Relaxed structures from a DFT study of CO on P's site in free-standing monolayer phosphorene

They can include metastable forms and reference structures, such as a clean host or a free molecule. Learned potentials proposed many of the starting structures, and made any amorphous part.

A slab (COP143, charge +2, net moment 1 μB), relaxed in r2SCAN+rVV10:
145
Lattice="19.7268 0 0 0 27.5215 0 0 0 18" pbc="T T F"
P 1.65 2.798 7.44
P 4.947 25.623 7.538
P 14.787 25.621 7.508
P 1.614 25.664 7.542
P 18.116 25.681 7.507
P 3.294 27.093 7.524
P 16.428 27.097 7.489
P 4.908 2.723 7.626
P 11.521 2.715 7.649
P 14.823 2.733 7.63
P 18.082 2.79 7.586
P 1.644 21.039 7.622
P 4.93 21.043 7.622
P 8.219 21.046 7.616
P 11.507 21.042 7.61
P 14.799 21.04 7.611
P 18.089 21.039 7.614
P 0.003 22.505 7.585
P 3.284 22.51 7.588
P 6.575 22.511 7.592
P 9.864 22.509 7.587
P 13.153 22.508 7.577
P 16.447 22.502 7.572
P 8.221 25.668 7.571
P 11.51 25.666 7.561
P 6.567 27.122 7.574
P 9.866 27.131 7.589
P 13.166 27.122 7.554
P 0.004 27.153 7.626
P 8.218 2.712 7.651
P 3.3 4.227 7.685
P 6.571 4.173 7.678
P 9.867 4.171 7.678
P 13.162 4.185 7.679
P 16.441 4.225 7.677
P 19.722 4.224 7.655
P 1.648 7.27 7.744
P 4.929 7.281 7.713
P 8.213 7.286 7.711
P 11.505 7.284 7.707
P 14.792 7.291 7.708
P 18.074 7.302 7.707
P 0.01 8.738 7.698
P 3.282 8.744 7.717
P 9.859 8.745 7.71
P 6.57 8.751 7.715
P 13.146 8.755 7.702
P 16.431 8.764 7.687
P 1.645 11.877 7.707
P 4.929 11.873 7.708
P 8.216 11.878 7.706
P 11.505 11.879 7.699
P 14.792 11.879 7.696
P 18.083 11.882 7.701
P 0.003 13.341 7.701
P 3.288 13.344 7.705
P 6.571 13.341 7.703
P 9.86 13.342 7.698
P 13.148 13.348 7.695
P 16.438 13.345 7.696
P 1.644 16.463 7.697
P 4.929 16.46 7.691
P 8.216 16.465 7.684
P 11.509 16.464 7.682
P 14.797 16.46 7.685
P 18.085 16.465 7.695
P 0.002 17.927 7.684
P 3.287 17.929 7.679
P 6.571 17.928 7.671
P 9.863 17.925 7.667
P 13.154 17.93 7.668
P 16.44 17.927 7.676
C 19.722 0.701 9.062
P 1.463 1.672 9.393
P 3.235 0.323 9.62
P 16.52 0.334 9.573
P 18.305 1.661 9.589
P 16.459 23.393 9.645
P 4.928 24.837 9.641
P 14.802 24.839 9.614
P 1.637 24.853 9.646
P 18.094 24.865 9.619
P 6.534 0.393 9.681
P 9.872 0.389 9.698
P 13.21 0.383 9.666
P 8.205 1.845 9.725
P 11.543 1.843 9.721
P 14.889 1.841 9.694
P 4.858 1.852 9.698
P 9.865 18.788 9.746
P 13.154 18.789 9.747
P 1.646 20.256 9.728
P 4.931 20.258 9.729
P 8.22 20.251 9.722
P 11.508 20.254 9.718
P 14.796 20.26 9.719
P 18.081 20.255 9.721
P 3.276 23.378 9.666
P 6.574 23.37 9.671
P 9.869 23.373 9.666
P 13.161 23.367 9.655
P 19.722 23.388 9.662
P 8.22 24.831 9.66
P 11.517 24.833 9.651
P 3.285 4.957 9.819
P 6.565 4.972 9.781
P 9.864 4.975 9.779
P 13.159 4.981 9.783
P 16.445 5.01 9.784
P 19.705 4.977 9.802
P 1.635 6.428 9.835
P 4.922 6.443 9.797
P 8.214 6.433 9.795
P 11.507 6.442 9.794
P 14.791 6.466 9.8
P 18.09 6.468 9.786
P 3.287 9.58 9.809
P 6.573 9.583 9.806
P 9.863 9.586 9.799
P 13.149 9.586 9.794
P 16.434 9.587 9.783
P 19.725 9.583 9.791
P 1.642 11.046 9.8
P 8.217 11.048 9.799
P 18.082 11.045 9.791
P 4.929 11.051 9.803
P 11.506 11.053 9.792
P 14.792 11.056 9.789
P 0 14.177 9.79
P 3.289 14.175 9.795
P 6.575 14.18 9.792
P 9.863 14.184 9.786
P 13.149 14.178 9.785
P 16.436 14.176 9.785
P 1.644 15.642 9.795
P 4.93 15.648 9.789
P 8.218 15.646 9.781
P 11.508 15.648 9.779
P 14.794 15.646 9.783
P 18.081 15.64 9.791
P 0 18.793 9.763
P 3.289 18.787 9.759
P 6.575 18.789 9.75
P 16.438 18.79 9.754
O 1.398 2.59 10.56

A slab (COP143, charge +1), relaxed in r2SCAN+rVV10:
145
Lattice="19.7268 0 0 0 27.5215 0 0 0 18" pbc="T T F"
P 1.652 2.8 7.44
P 0.001 22.513 7.532
P 3.287 22.515 7.535
P 6.579 22.519 7.545
P 9.863 22.521 7.547
P 13.148 22.515 7.538
P 16.444 22.509 7.527
P 4.952 25.633 7.508
P 14.782 25.63 7.486
P 1.612 25.679 7.502
P 11.505 25.671 7.547
P 18.116 25.69 7.478
P 3.297 27.101 7.507
P 13.161 27.129 7.549
P 16.425 27.101 7.472
P 4.913 2.724 7.628
P 14.818 2.735 7.634
P 18.079 2.789 7.58
P 0.001 13.336 7.642
P 3.29 13.337 7.646
P 13.145 13.343 7.647
P 16.435 13.339 7.643
P 1.645 16.464 7.63
P 4.932 16.461 7.627
P 8.218 16.461 7.628
P 11.507 16.462 7.628
P 14.793 16.462 7.628
P 18.083 16.466 7.629
P 0.001 17.928 7.616
P 3.289 17.929 7.613
P 6.575 17.932 7.612
P 9.862 17.931 7.613
P 13.15 17.932 7.614
P 16.438 17.927 7.614
P 1.644 21.048 7.561
P 4.933 21.049 7.565
P 8.222 21.046 7.568
P 11.504 21.045 7.565
P 14.796 21.048 7.562
P 18.087 21.046 7.557
P 8.224 25.673 7.553
P 6.571 27.135 7.565
P 9.866 27.146 7.588
P 0.002 27.172 7.585
P 8.22 2.705 7.663
P 11.518 2.711 7.663
P 3.302 4.225 7.681
P 6.577 4.176 7.684
P 9.867 4.174 7.689
P 13.156 4.185 7.689
P 16.438 4.223 7.675
P 19.721 4.222 7.652
P 1.648 7.264 7.724
P 4.934 7.273 7.701
P 8.217 7.273 7.703
P 11.501 7.274 7.703
P 14.788 7.283 7.702
P 18.073 7.292 7.69
P 0.009 8.73 7.669
P 3.285 8.733 7.688
P 6.575 8.744 7.691
P 9.859 8.744 7.694
P 13.142 8.746 7.685
P 16.428 8.753 7.665
P 1.646 11.873 7.655
P 4.933 11.868 7.659
P 8.219 11.869 7.662
P 11.502 11.871 7.659
P 14.789 11.874 7.655
P 18.081 11.876 7.652
P 6.575 13.339 7.65
P 9.86 13.342 7.65
C 19.722 0.694 9.045
P 1.458 1.66 9.387
P 3.235 0.319 9.606
P 16.523 0.331 9.558
P 18.307 1.655 9.575
P 3.273 23.378 9.614
P 6.573 23.36 9.629
P 9.866 23.361 9.632
P 13.159 23.36 9.62
P 16.461 23.39 9.602
P 19.723 23.386 9.611
P 4.929 24.832 9.603
P 8.219 24.829 9.635
P 11.514 24.828 9.629
P 14.801 24.831 9.585
P 1.635 24.852 9.598
P 18.095 24.862 9.582
P 6.533 0.385 9.677
P 9.871 0.377 9.703
P 13.21 0.377 9.664
P 4.857 1.848 9.697
P 8.204 1.845 9.734
P 11.542 1.84 9.731
P 14.89 1.835 9.693
P 18.083 11.053 9.746
P 0 14.18 9.726
P 3.289 14.179 9.73
P 6.575 14.18 9.734
P 9.861 14.181 9.734
P 13.148 14.181 9.732
P 16.437 14.18 9.726
P 1.644 15.644 9.726
P 4.931 15.65 9.725
P 14.793 15.648 9.724
P 18.082 15.643 9.725
P 8.217 15.652 9.725
P 11.505 15.653 9.726
P 0 18.792 9.694
P 3.289 18.787 9.692
P 6.575 18.785 9.692
P 9.863 18.781 9.693
P 13.152 18.787 9.693
P 16.438 18.789 9.692
P 1.646 20.254 9.663
P 4.932 20.257 9.667
P 8.221 20.254 9.67
P 11.505 20.254 9.668
P 14.796 20.257 9.664
P 18.082 20.254 9.659
P 3.286 4.967 9.81
P 6.567 4.975 9.785
P 9.862 4.976 9.787
P 13.155 4.985 9.789
P 16.445 5.013 9.78
P 19.707 4.979 9.795
P 1.635 6.433 9.817
P 4.925 6.45 9.789
P 8.214 6.445 9.792
P 11.505 6.451 9.795
P 14.791 6.468 9.796
P 18.091 6.47 9.773
P -0.002 9.59 9.754
P 3.287 9.588 9.77
P 6.574 9.588 9.775
P 9.861 9.59 9.776
P 13.147 9.593 9.768
P 16.435 9.595 9.752
P 1.642 11.052 9.751
P 4.93 11.058 9.757
P 8.216 11.062 9.76
P 11.504 11.063 9.757
P 14.792 11.061 9.751
O 1.392 2.572 10.56

A slab (COP143, charge +1), relaxed in r2SCAN+rVV10:
145
Lattice="19.7268 0 0 0 27.5215 0 0 0 18" pbc="T T F"
P 16.426 27.038 7.432
P 4.919 2.717 7.546
P 14.808 2.733 7.535
P 1.655 2.771 7.478
P 18.073 2.783 7.457
P 0.01 4.22 7.472
P 3.296 4.207 7.546
P 16.432 4.231 7.531
P 0.002 8.762 7.546
P 4.942 25.608 7.518
P 3.301 27.082 7.497
P 6.567 27.108 7.546
P 8.214 2.695 7.575
P 11.51 2.696 7.576
P 6.577 4.174 7.572
P 9.861 4.163 7.577
P 13.139 4.186 7.555
P 1.651 7.307 7.566
P 4.937 7.292 7.578
P 8.223 7.285 7.577
P 11.504 7.289 7.574
P 14.79 7.296 7.571
P 18.078 7.307 7.561
P 3.297 8.763 7.56
P 6.582 8.759 7.572
P 9.862 8.76 7.576
P 13.145 8.763 7.572
P 16.432 8.768 7.558
P 1.646 11.891 7.573
P 4.936 11.884 7.575
P 8.223 11.881 7.575
P 11.508 11.882 7.576
P 14.793 11.884 7.575
P 18.08 11.89 7.573
P 0 13.351 7.576
P 3.292 13.351 7.577
P 6.58 13.353 7.579
P 9.865 13.354 7.578
P 13.15 13.355 7.578
P 16.436 13.355 7.577
P 1.643 16.472 7.591
P 4.935 16.464 7.585
P 8.222 16.463 7.584
P 11.511 16.467 7.585
P 14.796 16.469 7.591
P 18.081 16.473 7.595
P -0.002 17.934 7.593
P 3.291 17.93 7.585
P 6.578 17.933 7.581
P 9.865 17.935 7.582
P 13.154 17.94 7.586
P 16.438 17.939 7.593
P 1.642 21.039 7.563
P 4.936 21.048 7.562
P 8.226 21.046 7.566
P 11.506 21.04 7.57
P 14.808 21.062 7.593
P 18.073 21.058 7.592
P 0.001 22.507 7.567
P 3.285 22.503 7.554
P 6.582 22.516 7.555
P 9.869 22.519 7.563
P 13.148 22.514 7.568
P 16.444 22.541 7.613
P 11.51 25.648 7.583
P 14.777 25.586 7.611
P 1.609 25.673 7.557
P 8.225 25.652 7.563
P 9.87 27.123 7.579
P 13.172 27.101 7.572
P 18.116 25.641 7.663
P 19.715 27.123 7.726
C 0.02 0.766 9.073
P 16.502 0.46 9.426
P 1.462 1.725 9.511
P 18.323 1.775 9.499
P 3.228 0.377 9.561
P 6.529 0.409 9.641
P 4.861 1.88 9.631
P 14.829 1.934 9.629
P -0.001 4.997 9.595
P 3.284 5.01 9.646
P 16.444 5.008 9.636
P 18.093 6.466 9.645
P 0 9.588 9.642
P 6.576 23.348 9.642
P 3.282 23.357 9.637
P 4.931 24.815 9.62
P 8.218 24.821 9.649
P 9.863 0.41 9.673
P 13.194 0.418 9.658
P 8.195 1.873 9.664
P 11.526 1.879 9.669
P 6.573 4.991 9.666
P 9.864 4.987 9.667
P 13.155 4.994 9.65
P 1.634 6.461 9.65
P 4.934 6.47 9.669
P 8.22 6.46 9.668
P 11.507 6.461 9.664
P 14.794 6.473 9.661
P 3.291 9.59 9.652
P 6.579 9.585 9.663
P 9.864 9.584 9.666
P 13.149 9.585 9.663
P 16.437 9.587 9.652
P 1.644 11.049 9.659
P 4.936 11.054 9.664
P 8.222 11.057 9.666
P 11.507 11.057 9.666
P 14.794 11.056 9.664
P 18.083 11.05 9.659
P 0 14.172 9.669
P 3.292 14.172 9.669
P 6.58 14.169 9.672
P 9.866 14.171 9.671
P 13.15 14.17 9.672
P 16.436 14.17 9.671
P 1.646 15.634 9.678
P 4.936 15.638 9.675
P 8.222 15.642 9.675
P 11.509 15.643 9.676
P 14.794 15.641 9.68
P 18.082 15.635 9.682
P 0.002 18.771 9.682
P 3.293 18.768 9.672
P 6.579 18.766 9.669
P 9.864 18.76 9.671
P 13.151 18.766 9.676
P 16.437 18.766 9.685
P 1.649 20.231 9.658
P 4.936 20.236 9.656
P 8.223 20.235 9.662
P 11.505 20.234 9.666
P 14.794 20.238 9.684
P 18.082 20.232 9.681
P 0.008 23.334 9.655
P 9.861 23.35 9.653
P 13.146 23.326 9.655
P 16.444 23.351 9.72
P 1.636 24.812 9.654
P 11.513 24.81 9.668
P 14.777 24.812 9.729
P 18.106 24.814 9.773
O 16.477 27.021 10.568

A slab (COP143, charge +1), relaxed in r2SCAN+rVV10:
145
Lattice="19.7268 0 0 0 27.5215 0 0 0 18" pbc="T T F"
P 0 13.339 7.544
P 3.288 13.34 7.547
P 6.571 13.342 7.55
P 9.856 13.346 7.549
P 13.145 13.347 7.547
P 16.435 13.343 7.544
P 1.646 16.476 7.546
P 4.932 16.469 7.539
P 8.219 16.465 7.537
P 11.513 16.462 7.538
P 14.801 16.467 7.542
P 18.089 16.475 7.546
P 3.291 17.941 7.544
P 6.576 17.939 7.537
P 9.868 17.933 7.538
P 13.157 17.936 7.541
P 16.444 17.938 7.547
P 8.233 21.041 7.549
P 11.494 2.729 7.63
P 14.779 2.749 7.609
P 18.012 2.754 7.618
P 13.128 4.209 7.628
P 16.407 4.239 7.601
P 1.644 7.263 7.643
P 8.208 7.272 7.645
P 11.491 7.292 7.618
P 14.775 7.302 7.603
P 18.07 7.292 7.605
P 0.006 8.732 7.581
P 3.285 8.727 7.61
P 6.559 8.733 7.619
P 9.841 8.755 7.606
P 13.129 8.77 7.587
P 16.429 8.76 7.573
P 1.644 11.874 7.56
P 4.929 11.869 7.564
P 8.214 11.871 7.564
P 11.5 11.876 7.56
P 14.789 11.877 7.556
P 18.08 11.879 7.555
P 0.004 17.941 7.553
P 11.52 21.045 7.558
P 1.643 21.097 7.593
P 4.924 21.079 7.574
P 14.816 21.068 7.569
P 18.11 21.098 7.591
P 6.594 22.523 7.58
P 9.876 22.516 7.573
P 13.158 22.523 7.583
P 16.455 22.543 7.611
P 3.287 22.561 7.626
P 11.509 25.625 7.62
P 14.789 25.586 7.6
P 9.873 27.101 7.65
P 13.162 27.083 7.603
P 16.407 27.084 7.626
P 8.216 2.709 7.7
P 0.012 4.104 7.658
P 6.551 4.155 7.726
P 9.845 4.194 7.661
P 4.922 7.254 7.666
P 0.015 22.576 7.656
P 4.945 25.646 7.728
P 8.227 25.632 7.66
P 18.148 25.735 7.737
P 6.596 27.11 7.735
P 4.931 2.657 7.804
P 3.268 4.097 7.797
P 1.64 2.637 7.886
P 1.61 25.804 7.91
P 3.336 27.166 7.881
P 19.696 27.242 8.058
C 19.505 0.869 9.414
P 0.001 14.177 9.63
P 3.29 14.178 9.633
P 6.574 14.178 9.635
P 9.861 14.179 9.635
P 13.15 14.175 9.635
P 16.439 14.176 9.631
P 1.645 15.64 9.634
P 4.932 15.647 9.631
P 8.217 15.649 9.63
P 11.507 15.647 9.631
P 14.796 15.643 9.632
P 18.084 15.638 9.633
P 9.87 18.741 9.634
P 13.16 18.749 9.637
P 3.296 18.755 9.642
P 6.58 18.752 9.632
P 16.446 18.755 9.643
P 8.23 20.214 9.637
P 11.512 20.213 9.644
P 14.802 20.22 9.648
P 9.916 0.4 9.741
P 13.169 0.418 9.689
P 16.371 0.381 9.689
P 18.023 1.809 9.695
P 11.536 1.881 9.71
P 14.788 1.903 9.699
P 9.865 5.022 9.75
P 13.141 5.03 9.72
P 16.413 5.044 9.703
P 19.69 5.022 9.733
P 11.5 6.501 9.722
P 14.775 6.512 9.705
P 18.066 6.492 9.706
P 3.282 9.602 9.681
P 6.569 9.603 9.691
P 9.855 9.607 9.685
P 13.141 9.607 9.671
P 16.43 9.604 9.656
P 19.721 9.599 9.659
P 1.636 11.062 9.659
P 4.924 11.07 9.666
P 8.21 11.076 9.665
P 11.498 11.079 9.661
P 14.789 11.072 9.654
P 18.079 11.061 9.651
P 0.007 18.76 9.651
P 1.654 20.219 9.662
P 4.938 20.223 9.651
P 18.089 20.219 9.66
P 3.304 23.304 9.749
P 6.616 23.268 9.692
P 9.886 23.299 9.682
P 13.155 23.309 9.687
P 16.442 23.335 9.716
P 8.241 24.76 9.731
P 11.517 24.781 9.703
P 14.788 24.79 9.701
P 6.686 0.398 9.841
P 8.297 1.883 9.787
P 3.275 5.029 9.839
P 6.575 5.019 9.8
P 1.611 6.474 9.753
P 4.927 6.494 9.781
P 8.219 6.492 9.753
P 19.724 23.334 9.781
P 4.982 24.734 9.79
P 18.08 24.802 9.804
P 5.031 1.843 9.9
P 1.663 24.776 9.918
P 3.649 0.139 10.038
P 1.086 1.888 10.021
O 2.232 0.813 10.463

A slab (COP143, net moment 1 μB), relaxed in r2SCAN+rVV10:
145
Lattice="19.7268 0 0 0 27.5215 0 0 0 18" pbc="T T F"
P 1.652 2.775 7.435
P 18.079 2.757 7.547
P 3.295 27.08 7.548
P 16.428 27.083 7.519
P 4.912 2.707 7.612
P 8.219 2.689 7.648
P 11.517 2.691 7.647
P 14.82 2.711 7.614
P 3.303 4.212 7.636
P 6.575 4.158 7.644
P 9.867 4.156 7.649
P 13.158 4.163 7.643
P 16.437 4.206 7.618
P 19.72 4.207 7.605
P 1.646 7.268 7.646
P 4.932 7.279 7.632
P 8.216 7.277 7.639
P 11.504 7.277 7.637
P 14.791 7.288 7.626
P 18.074 7.298 7.608
P 0.01 8.744 7.609
P 3.284 8.742 7.627
P 6.575 8.749 7.632
P 9.86 8.746 7.634
P 13.143 8.752 7.625
P 16.429 8.764 7.602
P 1.645 11.877 7.609
P 4.932 11.874 7.616
P 8.219 11.877 7.621
P 11.503 11.879 7.618
P 14.79 11.88 7.61
P 18.082 11.88 7.605
P 0.001 13.346 7.607
P 3.289 13.346 7.613
P 6.575 13.346 7.618
P 9.86 13.349 7.619
P 16.436 13.348 7.608
P 13.146 13.351 7.615
P 1.644 16.473 7.617
P 4.932 16.472 7.62
P 8.218 16.472 7.623
P 11.507 16.473 7.623
P 14.794 16.472 7.619
P 18.083 16.474 7.617
P 0 17.941 7.621
P 3.289 17.941 7.622
P 6.575 17.943 7.624
P 9.862 17.942 7.626
P 13.151 17.943 7.623
P 16.438 17.941 7.621
P 1.643 21.058 7.615
P 4.931 21.061 7.621
P 8.222 21.055 7.623
P 11.505 21.054 7.622
P 14.798 21.06 7.618
P 18.086 21.057 7.613
P 0 22.527 7.607
P 3.284 22.529 7.612
P 6.579 22.526 7.618
P 9.864 22.528 7.619
P 13.149 22.525 7.613
P 16.445 22.526 7.604
P 4.95 25.613 7.577
P 14.783 25.611 7.562
P 1.606 25.66 7.577
P 8.223 25.656 7.622
P 11.507 25.655 7.617
P 18.117 25.665 7.562
P 6.569 27.114 7.61
P 9.866 27.126 7.635
P 13.163 27.111 7.598
P 19.725 27.162 7.627
C 19.721 0.711 9.069
P 1.463 1.679 9.394
P 3.238 0.333 9.633
P 16.523 0.346 9.593
P 18.296 1.697 9.561
P 6.532 0.406 9.705
P 9.871 0.4 9.732
P 13.211 0.4 9.695
P 4.856 1.866 9.692
P 8.202 1.865 9.733
P 11.542 1.862 9.73
P 14.892 1.856 9.688
P 6.565 4.987 9.731
P 9.864 4.986 9.735
P 13.161 4.993 9.729
P 16.451 5.013 9.712
P 19.704 4.983 9.734
P 1.631 6.445 9.743
P 4.921 6.459 9.721
P 8.214 6.453 9.729
P 11.509 6.456 9.728
P 14.798 6.473 9.72
P 18.091 6.481 9.692
P 3.286 9.582 9.712
P 6.574 9.584 9.717
P 9.862 9.585 9.717
P 13.149 9.587 9.71
P 16.437 9.587 9.693
P 19.725 9.583 9.697
P 1.641 11.05 9.699
P 4.928 11.053 9.707
P 8.217 11.055 9.711
P 11.505 11.057 9.708
P 14.794 11.057 9.7
P 18.083 11.051 9.693
P -0.001 14.17 9.697
P 3.287 14.171 9.702
P 6.574 14.172 9.708
P 9.862 14.174 9.709
P 13.15 14.172 9.705
P 16.439 14.171 9.698
P 1.643 15.638 9.704
P 4.93 15.641 9.707
P 8.217 15.643 9.71
P 11.507 15.644 9.71
P 14.796 15.641 9.706
P 18.083 15.638 9.703
P 0 18.77 9.71
P 3.287 18.767 9.711
P 6.573 18.768 9.713
P 9.863 18.764 9.716
P 13.154 18.769 9.713
P 16.44 18.768 9.71
P 1.644 20.238 9.705
P 4.929 20.239 9.711
P 8.22 20.236 9.714
P 11.507 20.236 9.713
P 14.798 20.24 9.709
P 18.083 20.237 9.704
P 3.273 23.374 9.694
P 6.572 23.357 9.704
P 9.866 23.358 9.707
P 13.16 23.357 9.697
P 16.457 23.381 9.685
P 19.723 23.378 9.688
P 4.929 24.83 9.677
P 8.219 24.826 9.709
P 11.514 24.826 9.704
P 14.801 24.831 9.667
P 1.633 24.852 9.676
P 18.094 24.86 9.667
P 3.282 4.976 9.753
O 1.401 2.594 10.565

A slab (COP143, net moment 1 μB), relaxed in r2SCAN+rVV10:
145
Lattice="19.7268 0 0 0 27.5215 0 0 0 18" pbc="T T F"
P 18.073 2.772 7.448
P 16.435 27.026 7.431
P 4.915 2.721 7.525
P 14.807 2.742 7.513
P 1.654 2.761 7.452
P 0.007 4.221 7.473
P 3.294 4.215 7.533
P 13.14 4.196 7.546
P 16.435 4.233 7.522
P 4.943 25.598 7.519
P 3.297 27.07 7.472
P 6.566 27.098 7.532
P 8.214 2.702 7.556
P 11.51 2.707 7.557
P 6.573 4.177 7.562
P 9.86 4.172 7.568
P 1.649 7.316 7.588
P 4.934 7.305 7.602
P 8.219 7.301 7.605
P 11.505 7.304 7.602
P 14.793 7.309 7.6
P 18.081 7.317 7.587
P 0.003 8.78 7.6
P 3.295 8.78 7.61
P 6.578 8.773 7.622
P 9.861 8.772 7.623
P 13.147 8.775 7.62
P 16.435 8.782 7.607
P 1.645 11.89 7.648
P 18.083 11.89 7.648
P 6.577 17.929 7.648
P 1.643 21.032 7.616
P 4.932 21.043 7.614
P 8.224 21.037 7.614
P 11.509 21.03 7.617
P 14.815 21.057 7.643
P 18.075 21.053 7.644
P 0.003 22.505 7.603
P 3.282 22.505 7.594
P 6.581 22.508 7.591
P 9.869 22.506 7.594
P 13.152 22.503 7.601
P 8.225 25.643 7.562
P 11.513 25.64 7.581
P 14.78 25.582 7.613
P 1.606 25.655 7.559
P 9.871 27.113 7.566
P 13.174 27.093 7.559
P 4.934 11.887 7.65
P 8.221 11.886 7.652
P 11.508 11.886 7.652
P 14.795 11.888 7.65
P 0.001 13.356 7.656
P 3.291 13.356 7.657
P 6.578 13.355 7.659
P 9.865 13.356 7.659
P 13.151 13.357 7.659
P 16.438 13.357 7.657
P 1.643 16.465 7.663
P 4.933 16.46 7.659
P 8.221 16.46 7.659
P 11.512 16.464 7.661
P 14.799 16.466 7.666
P 18.083 16.467 7.667
P 0 17.933 7.658
P 3.29 17.929 7.652
P 9.865 17.929 7.651
P 13.155 17.935 7.654
P 16.441 17.936 7.661
P 16.448 22.539 7.654
P 18.127 25.633 7.657
P 19.72 27.14 7.657
C 0.023 0.748 9.043
P 16.507 0.462 9.418
P 3.226 0.368 9.534
P 1.465 1.73 9.478
P 18.331 1.766 9.484
P 6.528 0.412 9.62
P 13.194 0.423 9.638
P 4.856 1.874 9.603
P 8.194 1.874 9.64
P 11.526 1.882 9.645
P 14.831 1.935 9.601
P 0.001 4.976 9.596
P 3.28 4.985 9.641
P 13.156 4.984 9.648
P 16.447 4.989 9.632
P 4.931 24.832 9.629
P 9.864 0.415 9.652
P 6.569 4.978 9.661
P 9.862 4.977 9.665
P 1.635 6.449 9.66
P 8.216 6.446 9.682
P 11.507 6.448 9.678
P 4.928 6.453 9.68
P 14.798 6.457 9.676
P 18.094 6.451 9.658
P 0.001 9.575 9.703
P 3.289 9.576 9.711
P 6.577 9.575 9.72
P 9.864 9.575 9.721
P 13.151 9.576 9.718
P 16.44 9.575 9.709
P 1.644 11.043 9.729
P 4.933 11.046 9.733
P 8.22 11.046 9.735
P 11.507 11.046 9.735
P 14.796 11.045 9.732
P 18.084 11.043 9.728
P 0.001 14.172 9.749
P 3.29 14.173 9.749
P 0.004 18.773 9.742
P 3.293 18.772 9.734
P 6.577 18.773 9.729
P 9.864 18.769 9.733
P 13.153 18.773 9.737
P 16.441 18.772 9.747
P 1.649 20.241 9.717
P 4.934 20.244 9.714
P 8.222 20.242 9.714
P 11.507 20.241 9.718
P 14.797 20.244 9.738
P 18.086 20.242 9.738
P 13.149 23.339 9.678
P 0.013 23.352 9.679
P 3.283 23.372 9.668
P 6.575 23.363 9.666
P 9.862 23.361 9.673
P 16.448 23.371 9.749
P 1.638 24.839 9.661
P 8.22 24.831 9.656
P 11.514 24.82 9.673
P 14.779 24.826 9.736
P 6.578 14.172 9.751
P 9.865 14.174 9.751
P 13.152 14.173 9.752
P 16.44 14.172 9.751
P 1.645 15.641 9.753
P 4.934 15.642 9.751
P 8.22 15.644 9.751
P 11.509 15.645 9.752
P 14.796 15.643 9.756
P 18.084 15.641 9.757
P 18.112 24.838 9.768
O 16.459 27.035 10.569

A slab (COP143, net moment 1 μB), relaxed in r2SCAN+rVV10:
145
Lattice="19.7268 0 0 0 27.5215 0 0 0 18" pbc="T T F"
P 0 26.911 7.356
P 0 4.217 7.637
P 1.608 2.712 7.672
P 4.911 2.673 7.722
P 8.214 2.671 7.74
P 11.514 2.671 7.741
P 14.817 2.673 7.722
P 18.119 2.712 7.672
P 6.565 4.135 7.718
P 9.864 4.139 7.724
P 13.163 4.135 7.719
P 3.285 4.16 7.687
P 16.443 4.161 7.687
P 1.649 7.295 7.688
P 4.935 7.285 7.686
P 8.219 7.274 7.698
P 11.509 7.274 7.698
P 14.793 7.285 7.687
P 18.078 7.295 7.689
P 9.864 8.743 7.697
P 0.001 8.76 7.682
P 3.295 8.762 7.684
P 6.582 8.752 7.691
P 13.146 8.752 7.692
P 16.433 8.762 7.685
P 1.645 11.881 7.688
P 4.935 11.879 7.69
P 8.221 11.877 7.693
P 11.507 11.877 7.693
P 14.793 11.879 7.691
P 18.082 11.881 7.688
P 0.001 13.349 7.688
P 3.29 13.349 7.689
P 6.579 13.348 7.692
P 9.864 13.347 7.695
P 13.149 13.348 7.693
P 16.437 13.349 7.69
P 1.645 16.473 7.691
P 4.934 16.472 7.694
P 8.222 16.473 7.698
P 11.506 16.473 7.699
P 14.794 16.472 7.695
P 18.083 16.473 7.691
P 0 17.941 7.696
P 3.29 17.942 7.696
P 6.578 17.943 7.701
P 9.864 17.944 7.702
P 13.15 17.943 7.701
P 16.438 17.942 7.696
P 1.645 21.071 7.698
P 4.933 21.064 7.713
P 8.219 21.071 7.717
P 11.509 21.071 7.717
P 14.795 21.064 7.714
P 18.083 21.071 7.699
P 0.001 22.538 7.741
P 3.291 22.536 7.719
P 6.573 22.539 7.72
P 9.864 22.541 7.723
P 13.155 22.539 7.721
P 16.437 22.536 7.72
P 1.644 25.559 7.693
P 18.083 25.558 7.691
P 4.912 25.659 7.73
P 8.214 25.657 7.733
P 11.514 25.657 7.733
P 14.816 25.659 7.731
P 3.23 27.091 7.699
P 6.561 27.123 7.738
P 9.864 27.125 7.746
P 13.167 27.123 7.738
P 16.498 27.091 7.699
P 0 5.004 9.738
P 3.176 0.405 9.794
P 6.541 0.404 9.829
P 9.864 0.408 9.842
P 13.188 0.404 9.829
P 16.554 0.406 9.794
P 4.862 1.853 9.813
P 8.202 1.875 9.837
P 11.527 1.875 9.838
P 14.867 1.853 9.814
P 1.603 1.961 9.773
P 18.126 1.961 9.773
P 3.282 4.991 9.771
P 6.566 4.986 9.796
P 9.864 4.986 9.802
P 13.161 4.986 9.797
P 16.446 4.992 9.772
P 1.646 6.468 9.774
P 4.926 6.459 9.775
P 8.216 6.453 9.789
P 11.512 6.452 9.789
P 14.801 6.46 9.776
P 18.082 6.469 9.775
P 0.001 9.584 9.771
P 3.29 9.584 9.774
P 6.576 9.58 9.779
P 9.864 9.577 9.783
P 13.152 9.58 9.78
P 16.438 9.584 9.775
P 8.221 11.048 9.781
P 11.507 11.049 9.781
P 1.645 11.053 9.775
P 4.935 11.053 9.779
P 14.793 11.053 9.779
P 18.083 11.053 9.775
P 0.001 14.174 9.778
P 3.288 14.174 9.779
P 6.577 14.173 9.782
P 9.864 14.172 9.784
P 13.151 14.173 9.782
P 16.44 14.174 9.779
P 1.645 15.643 9.778
P 4.933 15.643 9.782
P 8.221 15.642 9.785
P 11.507 15.642 9.786
P 14.795 15.643 9.782
P 18.083 15.643 9.779
P 0.001 18.765 9.786
P 3.287 18.762 9.787
P 6.577 18.76 9.793
P 9.864 18.764 9.794
P 13.151 18.759 9.793
P 16.441 18.761 9.787
P 1.645 20.231 9.786
P 4.933 20.229 9.797
P 8.219 20.233 9.8
P 11.509 20.233 9.801
P 14.795 20.229 9.798
P 18.083 20.231 9.787
P 0.001 23.332 9.844
P 3.282 23.345 9.812
P 16.446 23.346 9.813
P 6.567 23.361 9.811
P 9.864 23.359 9.814
P 13.16 23.361 9.812
P 1.631 24.809 9.82
P 4.917 24.826 9.815
P 8.215 24.827 9.818
P 11.512 24.827 9.818
P 14.81 24.826 9.816
P 18.097 24.809 9.82
C 0.001 0.965 9.996
O 0 27.467 10.644
